Relaxed structures: Fm-3m Pt(100) on Fm-3m PbS(100)

9 cells of Pt(100) on 4 of PbS(100), with [01-1] along [011]; the film is strained by +0.7% and +0.7% in the plane and −1.1% along its normal. The learned potential PET-MAD placed the film on the substrate, for up to three pairs of terminations. DFT then relaxed up to 6 Å on each side of the interface, with the rest of the substrate held and the rest of the film rigid, and the same atoms of each slab alone.

The interface (Pb32Pt54S32), relaxed in r2SCAN+rVV10:
118
Lattice="8.4066 0 0 0 8.4066 0 0 0 46.08" pbc="T T F"
S 0.006 0.008 6.604
S 4.209 0.008 6.604
Pb 2.106 2.104 6.557
Pb 6.309 2.104 6.557
S 0.006 4.211 6.604
S 4.209 4.211 6.604
Pb 2.106 6.307 6.557
Pb 6.309 6.307 6.557
S 2.107 2.099 9.335
S 6.31 2.099 9.335
S 2.107 6.302 9.335
S 6.31 6.302 9.335
Pb 0.003 4.201 9.379
Pb 4.206 4.201 9.379
Pb 0.003 8.404 9.379
Pb 4.206 8.404 9.379
S 0 0 12.488
S 4.203 0 12.488
Pb 2.102 2.102 12.488
Pb 6.305 2.102 12.488
S 0 4.203 12.488
S 4.203 4.203 12.488
Pb 2.102 6.305 12.488
Pb 6.305 6.305 12.488
Pb 0 0 15.46
Pb 4.203 0 15.46
S 2.102 2.102 15.46
S 6.305 2.102 15.46
Pb 0 4.203 15.46
Pb 4.203 4.203 15.46
S 2.102 6.305 15.46
S 6.305 6.305 15.46
S 0 0 18.432
S 4.203 0 18.432
Pb 2.102 2.102 18.432
Pb 6.305 2.102 18.432
S 0 4.203 18.432
S 4.203 4.203 18.432
Pb 2.102 6.305 18.432
Pb 6.305 6.305 18.432
Pb 0 0 21.404
Pb 4.203 0 21.404
S 2.102 2.102 21.404
S 6.305 2.102 21.404
Pb 0 4.203 21.404
Pb 4.203 4.203 21.404
S 2.102 6.305 21.404
S 6.305 6.305 21.404
S 0.064 0.066 24.211
S 4.168 0.074 24.213
S 4.277 4.261 24.192
S 8.362 4.267 24.184
Pb 2.094 2.035 24.27
Pb 6.29 2.119 24.27
Pb 6.299 6.236 24.262
Pb 2.083 6.293 24.291
S 1.99 6.403 27.295
Pb 0.126 4.037 27.506
Pb 3.859 4.035 27.504
Pb 4.293 8.167 27.469
Pb 8.1 8.172 27.463
S 6.196 5.846 27.922
S 1.991 1.391 27.987
S 6.195 2.241 28.032
Pt 1.993 5.72 29.533
Pt 1.991 2.951 29.67
Pt 4.72 5.676 29.765
Pt 7.67 5.679 29.765
Pt 4.743 2.743 29.859
Pt 7.646 2.743 29.86
Pt 1.993 8.39 29.919
Pt 4.791 0.005 30.122
Pt 7.603 0.005 30.118
Pt 3.38 4.25 31.688
Pt 0.604 4.25 31.687
Pt 6.195 4.229 31.806
Pt 0.629 1.489 31.883
Pt 3.356 1.489 31.884
Pt 6.196 1.468 31.929
Pt 6.197 6.945 31.902
Pt 0.631 6.972 31.863
Pt 3.354 6.972 31.864
Pt 1.992 5.598 33.744
Pt 1.993 0.032 33.78
Pt 4.785 0.016 33.793
Pt 7.607 0.016 33.793
Pt 1.992 2.871 33.76
Pt 4.781 2.85 33.782
Pt 7.61 2.85 33.782
Pt 4.782 5.607 33.772
Pt 7.61 5.607 33.772
Pt 0.592 1.426 35.684
Pt 3.394 1.426 35.684
Pt 6.196 1.426 35.684
Pt 0.592 4.229 35.684
Pt 3.394 4.229 35.684
Pt 6.196 4.229 35.684
Pt 0.592 7.031 35.684
Pt 3.394 7.031 35.684
Pt 6.196 7.031 35.684
Pt 1.994 0.025 37.623
Pt 4.796 0.025 37.623
Pt 7.599 0.025 37.623
Pt 1.994 2.827 37.623
Pt 4.796 2.827 37.623
Pt 7.599 2.827 37.623
Pt 1.994 5.629 37.623
Pt 4.796 5.629 37.623
Pt 7.599 5.629 37.623
Pt 0.594 1.428 39.514
Pt 3.396 1.428 39.514
Pt 6.198 1.428 39.514
Pt 0.594 4.23 39.514
Pt 3.396 4.23 39.514
Pt 6.198 4.23 39.514
Pt 0.594 7.033 39.514
Pt 3.396 7.033 39.514
Pt 6.198 7.033 39.514

The strained slab of Fm-3m Pt(100) alone (Pt54), relaxed in r2SCAN+rVV10:
54
Lattice="8.4066 0 0 0 8.4066 0 0 0 23.04" pbc="T T F"
Pt 1.995 0.057 6.738
Pt 4.797 0.058 6.738
Pt 7.599 0.058 6.738
Pt 1.995 2.86 6.738
Pt 4.797 2.859 6.738
Pt 7.599 2.859 6.738
Pt 1.995 5.662 6.738
Pt 4.797 5.662 6.738
Pt 7.599 5.662 6.738
Pt 0.594 1.458 8.642
Pt 3.396 1.458 8.642
Pt 6.198 1.458 8.642
Pt 0.594 4.261 8.641
Pt 3.396 4.261 8.641
Pt 6.198 4.261 8.641
Pt 0.594 7.063 8.642
Pt 3.396 7.063 8.642
Pt 6.198 7.063 8.642
Pt 1.994 0.057 10.568
Pt 4.796 0.057 10.568
Pt 7.598 0.057 10.568
Pt 1.994 2.859 10.568
Pt 4.796 2.859 10.568
Pt 7.598 2.859 10.568
Pt 1.994 5.661 10.568
Pt 4.796 5.661 10.568
Pt 7.598 5.661 10.568
Pt 0.593 1.457 12.487
Pt 3.395 1.457 12.487
Pt 6.197 1.457 12.487
Pt 0.593 4.259 12.487
Pt 3.395 4.259 12.487
Pt 6.197 4.259 12.487
Pt 0.593 7.062 12.487
Pt 3.395 7.062 12.487
Pt 6.197 7.062 12.487
Pt 1.995 0.056 14.426
Pt 4.797 0.056 14.426
Pt 7.6 0.056 14.426
Pt 1.995 2.858 14.426
Pt 4.797 2.858 14.426
Pt 7.6 2.858 14.426
Pt 1.995 5.66 14.426
Pt 4.797 5.66 14.426
Pt 7.6 5.66 14.426
Pt 0.595 1.459 16.317
Pt 3.397 1.459 16.317
Pt 6.199 1.459 16.317
Pt 0.595 4.261 16.317
Pt 3.397 4.261 16.317
Pt 6.199 4.261 16.317
Pt 0.595 7.064 16.317
Pt 3.397 7.064 16.317
Pt 6.199 7.064 16.317
